Relaxed structures: CrB2

In CrB2, every Cr atom was replaced by V, Fe or W. Each began in the structure of CrB2, and the atoms and the lattice relaxed within its symmetry.

CrB2 (R-3m), relaxed in BEEF-vdW (VASP):
{"group": "R-3m", "cell": {"a": 2.911, "c": 19.25}, "sites": [["B", "6c", 0, 0, 0.1831], ["B", "6c", 0, 0, 0.333], ["Cr", "6c", 0, 0, 0.0742]]}

CrB2 (R-3m), relaxed in HSE06 (our DFT code):
{"group": "R-3m", "cell": {"a": 2.887, "c": 18.9}, "sites": [["B", "6c", 0, 0, 0.1844], ["B", "6c", 0, 0, 0.3327], ["Cr", "6c", 0, 0, 0.0737]]}

CrB2 (R-3m), relaxed in HSE12s+SOC (our DFT code):
{"group": "R-3m", "cell": {"a": 2.879, "c": 18.798}, "sites": [["B", "6c", 0, 0, 0.1848], ["B", "6c", 0, 0, 0.3324], ["Cr", "6c", 0, 0, 0.0735]]}

VB2 (R-3m), relaxed in BEEF-vdW (VASP):
{"group": "R-3m", "cell": {"a": 2.936, "c": 20.153}, "sites": [["B", "6c", 0, 0, 0.1812], ["B", "6c", 0, 0, 0.3344], ["V", "6c", 0, 0, 0.0748]]}

VB2 (R-3m), relaxed in HSE12s+SOC (our DFT code):
{"group": "R-3m", "cell": {"a": 2.911, "c": 19.773}, "sites": [["B", "6c", 0, 0, 0.1816], ["B", "6c", 0, 0, 0.3348], ["V", "6c", 0, 0, 0.0746]]}

FeB2 (R-3m), unstable to distortion according to a learned potential, relaxed in PBEsol (our DFT code):
{"group": "R-3m", "cell": {"a": 2.982, "c": 17.29}, "sites": [["B", "6c", 0, 0, 0.1872], ["B", "6c", 0, 0, 0.3267], ["Fe", "6c", 0, 0, 0.0712]]}

FeB2 (R-3m), unstable to distortion according to a learned potential, relaxed in BEEF-vdW (VASP):
{"group": "R-3m", "cell": {"a": 2.996, "c": 17.64}, "sites": [["B", "6c", 0, 0, 0.1859], ["B", "6c", 0, 0, 0.3281], ["Fe", "6c", 0, 0, 0.0714]]}

FeB2 (R-3m), unstable to distortion according to a learned potential, relaxed in HSE12s+SOC (our DFT code):
{"group": "R-3m", "cell": {"a": 2.963, "c": 17.118}, "sites": [["B", "6c", 0, 0, 0.1866], ["B", "6c", 0, 0, 0.3272], ["Fe", "6c", 0, 0, 0.0706]]}

WB2 (R-3m), relaxed in BEEF-vdW (VASP):
{"group": "R-3m", "cell": {"a": 3.015, "c": 21.128}, "sites": [["B", "6c", 0, 0, 0.1817], ["B", "6c", 0, 0, 0.3319], ["W", "6c", 0, 0, 0.0765]]}

WB2 (R-3m), relaxed in HSE12s+SOC (our DFT code):
{"group": "R-3m", "cell": {"a": 2.998, "c": 20.816}, "sites": [["B", "6c", 0, 0, 0.182], ["B", "6c", 0, 0, 0.3318], ["W", "6c", 0, 0, 0.0759]]}

VB2 (R-3m), held on the lattice of CrB2, relaxed in BEEF-vdW (VASP):
{"group": "R-3m", "cell": {"a": 2.911, "c": 19.251}, "sites": [["B", "6c", 0, 0, 0.182], ["B", "6c", 0, 0, 0.3345], ["V", "6c", 0, 0, 0.0741]]}

VB2 (R-3m), held on the lattice of CrB2, relaxed in HSE12s+SOC (our DFT code):
{"group": "R-3m", "cell": {"a": 2.879, "c": 18.8}, "sites": [["B", "6c", 0, 0, 0.1823], ["B", "6c", 0, 0, 0.3348], ["V", "6c", 0, 0, 0.0738]]}
